Relaxed structures: P312 SrGeTeO6(0001) on P63/mmc MoSe2(0001)

4 cells of SrGeTeO6(0001) on 9 of MoSe2(0001), with [2-1-10] along [11-20]; the film is strained by −2.0% and −2.0% in the plane and +1.9% along its normal. The learned potential PET-MAD placed the film on the substrate, for up to three pairs of terminations. DFT then relaxed up to 6 Å on each side of the interface, with the rest of the substrate held and the rest of the film rigid, and the same atoms of each slab alone.

The interface (16 Ge, 36 Mo, 96 O, 72 Se, 16 Sr and 16 Te atoms), relaxed in r2SCAN+rVV10:
252
Lattice="9.9299 0 0 -4.9649 8.5995 0 0 0 60.48" pbc="T T F"
Se 1.66 0.955 6.745
Se 4.97 0.955 6.745
Se 8.28 0.955 6.745
Se 0.005 3.822 6.745
Se 3.315 3.822 6.745
Se 6.625 3.822 6.745
Se -1.65 6.688 6.745
Se 1.66 6.688 6.745
Se 4.97 6.688 6.745
Mo 0.003 1.91 8.399
Mo 3.313 1.91 8.399
Mo 6.623 1.91 8.399
Mo -1.652 4.777 8.399
Mo 1.658 4.777 8.399
Mo 4.968 4.777 8.399
Mo -3.307 7.643 8.399
Mo 0.003 7.643 8.399
Mo 3.313 7.643 8.399
Se 1.657 0.954 10.048
Se 4.967 0.954 10.048
Se 8.277 0.954 10.048
Se 0.002 3.82 10.048
Se 3.312 3.82 10.048
Se 6.622 3.82 10.048
Se -1.653 6.687 10.048
Se 1.657 6.687 10.048
Se 4.967 6.687 10.048
Se 0 1.911 13.333
Se 3.31 1.911 13.333
Se 6.62 1.911 13.333
Se -1.655 4.777 13.333
Se 1.655 4.777 13.333
Se 4.965 4.777 13.333
Se -3.31 7.644 13.333
Se 0 7.644 13.333
Se 3.31 7.644 13.333
Mo 1.655 0.956 14.992
Mo 4.965 0.956 14.992
Mo 8.275 0.956 14.992
Mo 0 3.822 14.992
Mo 3.31 3.822 14.992
Mo 6.62 3.822 14.992
Mo -1.655 6.689 14.992
Mo 1.655 6.689 14.992
Mo 4.965 6.689 14.992
Se 0 1.911 16.652
Se 3.31 1.911 16.652
Se 6.62 1.911 16.652
Se -1.655 4.777 16.652
Se 1.655 4.777 16.652
Se 4.965 4.777 16.652
Se -3.31 7.644 16.652
Se 0 7.644 16.652
Se 3.31 7.644 16.652
Se 1.655 0.956 19.896
Se 4.965 0.956 19.896
Se 8.275 0.956 19.896
Se 0 3.822 19.896
Se 3.31 3.822 19.896
Se 6.62 3.822 19.896
Se -1.655 6.689 19.896
Se 1.655 6.689 19.896
Se 4.965 6.689 19.896
Mo 0 1.911 21.555
Mo 3.31 1.911 21.555
Mo 6.62 1.911 21.555
Mo -1.655 4.777 21.555
Mo 1.655 4.777 21.555
Mo 4.965 4.777 21.555
Mo -3.31 7.644 21.555
Mo 0 7.644 21.555
Mo 3.31 7.644 21.555
Se 1.655 0.956 23.215
Se 4.965 0.956 23.215
Se 8.275 0.956 23.215
Se 0 3.822 23.215
Se 3.31 3.822 23.215
Se 6.62 3.822 23.215
Se -1.655 6.689 23.215
Se 1.655 6.689 23.215
Se 4.965 6.689 23.215
Se 0.02 1.937 26.476
Se 3.317 1.936 26.495
Se 6.618 1.937 26.474
Se -1.646 4.793 26.485
Se 1.67 4.796 26.479
Se 4.966 4.796 26.48
Se -3.297 7.674 26.484
Se 0.003 7.675 26.484
Se 3.319 7.68 26.479
Mo 8.283 1.012 28.132
Mo 0.023 3.832 28.137
Mo 3.317 3.843 28.15
Mo 6.616 3.831 28.136
Mo -1.647 6.713 28.136
Mo 1.657 6.708 28.127
Mo 4.98 6.709 28.127
Mo 1.662 0.986 28.152
Mo 4.975 0.989 28.151
Se 3.317 7.704 29.742
Se 0.01 1.939 29.822
Se 3.318 1.937 29.826
Se 6.628 1.94 29.822
Se -1.646 4.766 29.759
Se 1.66 4.801 29.801
Se 4.979 4.797 29.796
Se -3.31 7.671 29.798
Se 0.018 7.673 29.793
Sr 3.404 6.224 32.503
Sr -1.583 6.364 32.495
O 1.93 0.232 33.65
O 6.875 0.299 33.685
O -0.869 2.023 33.727
O 4.065 2.017 33.742
O 6.886 3.624 33.72
O 1.928 3.675 33.685
O -3.509 6.261 33.699
O 1.475 6.312 33.703
O -0.525 7.92 33.743
O 4.41 7.885 33.72
O 4.368 4.626 33.772
O -0.622 4.685 33.752
Te 3.429 0.582 34.782
Te 8.41 0.588 34.767
Ge -1.533 3.388 34.784
Ge 3.41 3.382 34.8
Te 0.956 4.831 34.838
Ge -3.997 7.727 34.821
Ge 0.98 7.766 34.847
Te 5.928 4.791 34.866
O 0.05 0.361 35.869
O 4.99 0.375 35.904
O 2.752 1.997 35.886
O 7.773 2.002 35.896
O -0.004 3.586 35.901
O 4.942 3.567 35.936
O -2.421 4.657 35.917
O 2.535 4.668 35.901
O 0.36 6.314 35.899
O 5.317 6.293 35.896
O -2.451 7.868 35.871
O 2.525 7.891 35.883
Sr 0.935 1.974 37.576
Sr 5.929 1.971 37.58
Sr -1.515 6.293 37.577
Sr 3.446 6.288 37.575
O 1.89 0.311 39.208
O 6.855 0.311 39.208
O -0.958 2.011 39.206
O 4.007 2.011 39.206
O 1.94 3.628 39.205
O 6.905 3.628 39.205
O -0.593 4.611 39.208
O 4.372 4.611 39.208
O -3.441 6.311 39.206
O 1.524 6.311 39.206
O -0.543 7.928 39.205
O 4.422 7.928 39.205
Te 3.441 0.549 40.3
Te 8.406 0.549 40.3
Ge -1.525 3.416 40.311
Ge 3.44 3.416 40.311
Te 0.958 4.849 40.3
Te 5.923 4.849 40.3
Ge -4.008 7.716 40.311
Ge 0.957 7.716 40.311
O 0.066 0.412 41.365
O 5.031 0.412 41.365
O 2.765 1.995 41.366
O 7.731 1.995 41.366
O 0.043 3.54 41.365
O 5.008 3.54 41.365
O -2.417 4.712 41.365
O 2.548 4.712 41.365
O 0.283 6.295 41.366
O 5.248 6.295 41.366
O -2.44 7.84 41.365
O 2.525 7.84 41.365
Sr 0.959 1.984 43.093
Sr 5.924 1.984 43.093
Sr -1.523 6.284 43.093
Sr 3.442 6.284 43.093
O 1.89 0.311 44.711
O 6.855 0.311 44.711
O -0.958 2.011 44.709
O 4.007 2.011 44.709
O 1.94 3.628 44.708
O 6.905 3.628 44.708
O -0.593 4.611 44.711
O 4.372 4.611 44.711
O -3.441 6.311 44.709
O 1.524 6.311 44.709
O -0.543 7.928 44.708
O 4.422 7.928 44.708
Te 3.441 0.549 45.803
Te 8.406 0.549 45.803
Ge -1.525 3.416 45.813
Ge 3.44 3.416 45.813
Te 0.958 4.849 45.803
Te 5.923 4.849 45.803
Ge -4.008 7.716 45.813
Ge 0.957 7.716 45.813
O 0.066 0.412 46.868
O 5.031 0.412 46.868
O 2.765 1.995 46.869
O 7.731 1.995 46.869
O 0.043 3.54 46.868
O 5.008 3.54 46.868
O -2.417 4.712 46.868
O 2.548 4.712 46.868
O 0.283 6.295 46.869
O 5.248 6.295 46.869
O -2.44 7.84 46.868
O 2.525 7.84 46.868
Sr 0.951 1.989 48.588
Sr 5.916 1.989 48.588
Sr -1.514 6.277 48.588
Sr 3.451 6.277 48.588
O 1.865 0.361 50.234
O 6.83 0.361 50.234
O -0.536 7.887 50.23
O 4.429 7.887 50.23
O -0.926 2.016 50.258
O 4.039 2.016 50.258
O 1.877 3.576 50.268
O 6.842 3.576 50.268
O -0.614 4.669 50.269
O 4.351 4.669 50.269
O -3.345 6.303 50.251
O 1.62 6.303 50.251
Te 3.446 0.516 51.305
Te 8.411 0.516 51.305
Ge -1.548 3.447 51.325
Ge 3.417 3.447 51.325
Te 0.96 4.887 51.378
Te 5.925 4.887 51.378
Ge -3.977 7.689 51.36
Ge 0.988 7.689 51.36
O 0.076 0.393 52.389
O 5.04 0.393 52.389
O -0.023 3.579 52.421
O 4.942 3.579 52.421
O 0.312 6.332 52.41
O 5.277 6.332 52.41
O -2.477 7.935 52.447
O 2.488 7.935 52.447
O 2.909 1.987 52.466
O 7.874 1.987 52.466
O -2.483 4.559 52.489
O 2.482 4.559 52.489
Sr 0.996 2.017 53.705
Sr 5.961 2.017 53.705

The strained slab of P312 SrGeTeO6(0001) alone (16 Ge, 96 O, 16 Sr and 16 Te atoms), relaxed in r2SCAN+rVV10:
144
Lattice="9.9299 0 0 -4.9649 8.5995 0 0 0 34.56" pbc="T T F"
Sr -1.557 6.309 6.668
Sr 3.408 6.309 6.668
O 1.922 0.274 7.873
O 6.886 0.274 7.873
O 1.922 3.649 7.908
O 6.887 3.649 7.908
O -3.479 6.292 7.885
O 1.486 6.292 7.885
O -0.544 7.897 7.933
O 4.421 7.897 7.933
O -0.878 2.03 7.95
O 4.088 2.03 7.951
O -0.618 4.682 7.959
O 4.347 4.682 7.959
Te 3.439 0.593 8.98
Te 8.404 0.593 8.98
Ge -1.545 3.394 8.997
Ge 3.42 3.394 8.997
Te 0.962 4.82 9.045
Te 5.927 4.82 9.045
Ge -3.985 7.754 9.03
Ge 0.98 7.754 9.03
O 0.041 0.37 10.086
O 5.006 0.37 10.086
O 2.784 2.006 10.101
O 7.749 2.006 10.101
O -0.016 3.595 10.117
O 4.949 3.595 10.117
O -2.428 4.672 10.11
O 2.537 4.672 10.11
O 0.363 6.314 10.086
O 5.327 6.314 10.086
O -2.442 7.885 10.08
O 2.523 7.885 10.08
Sr 0.948 1.983 11.772
Sr 5.913 1.983 11.772
Sr -1.51 6.298 11.77
Sr 3.455 6.298 11.77
O 1.894 0.32 13.406
O 6.859 0.32 13.406
O -0.955 2.021 13.404
O 4.01 2.021 13.404
O 1.943 3.637 13.403
O 6.908 3.637 13.403
O -0.589 4.62 13.406
O 4.376 4.62 13.406
O -3.437 6.321 13.404
O 1.528 6.321 13.404
O -0.539 7.937 13.403
O 4.426 7.937 13.403
Te 3.444 0.558 14.498
Te 8.409 0.558 14.498
Ge -1.522 3.425 14.508
Ge 3.443 3.425 14.508
Te 0.962 4.858 14.498
Te 5.927 4.858 14.498
Ge -4.004 7.725 14.508
Ge 0.961 7.725 14.508
O 0.069 0.422 15.563
O 5.034 0.422 15.563
O 2.769 2.004 15.564
O 7.734 2.004 15.564
O 0.046 3.55 15.563
O 5.011 3.55 15.563
O -2.413 4.721 15.563
O 2.552 4.721 15.563
O 0.287 6.304 15.564
O 5.252 6.304 15.564
O -2.436 7.849 15.563
O 2.529 7.849 15.563
Sr 0.963 1.993 17.291
Sr 5.928 1.993 17.291
Sr -1.52 6.293 17.291
Sr 3.445 6.293 17.291
O 1.894 0.32 18.908
O 6.859 0.32 18.908
O -0.955 2.021 18.907
O 4.01 2.021 18.907
O 1.943 3.637 18.906
O 6.908 3.637 18.906
O -0.589 4.62 18.908
O 4.376 4.62 18.908
O -3.437 6.321 18.907
O 1.528 6.321 18.907
O -0.539 7.937 18.906
O 4.426 7.937 18.906
Te 3.444 0.558 20.001
Te 8.409 0.558 20.001
Ge -1.522 3.425 20.011
Ge 3.443 3.425 20.011
Te 0.962 4.858 20.001
Te 5.927 4.858 20.001
Ge -4.004 7.725 20.011
Ge 0.961 7.725 20.011
O 0.069 0.422 21.066
O 5.034 0.422 21.066
O 2.769 2.004 21.067
O 7.734 2.004 21.067
O 0.046 3.55 21.066
O 5.011 3.55 21.066
O -2.413 4.721 21.066
O 2.552 4.721 21.066
O 0.287 6.304 21.067
O 5.252 6.304 21.067
O -2.436 7.849 21.066
O 2.529 7.849 21.066
Sr 0.954 1.998 22.786
Sr 5.919 1.998 22.786
Sr -1.51 6.287 22.786
Sr 3.455 6.287 22.786
O 1.869 0.37 24.432
O 6.834 0.37 24.432
O -3.341 6.312 24.448
O 1.624 6.312 24.448
O -0.532 7.896 24.428
O 4.433 7.896 24.428
O -0.923 2.025 24.455
O 4.042 2.025 24.455
O 1.88 3.585 24.466
O 6.845 3.585 24.466
O -0.611 4.678 24.467
O 4.354 4.678 24.467
Te 3.45 0.525 25.503
Te 8.415 0.525 25.503
Ge -1.544 3.457 25.523
Ge 3.421 3.457 25.523
Te 0.964 4.896 25.576
Te 5.929 4.896 25.576
Ge -3.973 7.698 25.558
Ge 0.991 7.698 25.558
O 0.079 0.402 26.587
O 5.044 0.402 26.587
O -0.02 3.588 26.619
O 4.945 3.588 26.619
O 0.316 6.341 26.608
O 5.281 6.341 26.608
O -2.473 7.945 26.644
O 2.492 7.945 26.644
O 2.913 1.996 26.664
O 7.878 1.996 26.664
O -2.479 4.568 26.686
O 2.486 4.568 26.686
Sr 1 2.026 27.903
Sr 5.965 2.026 27.903
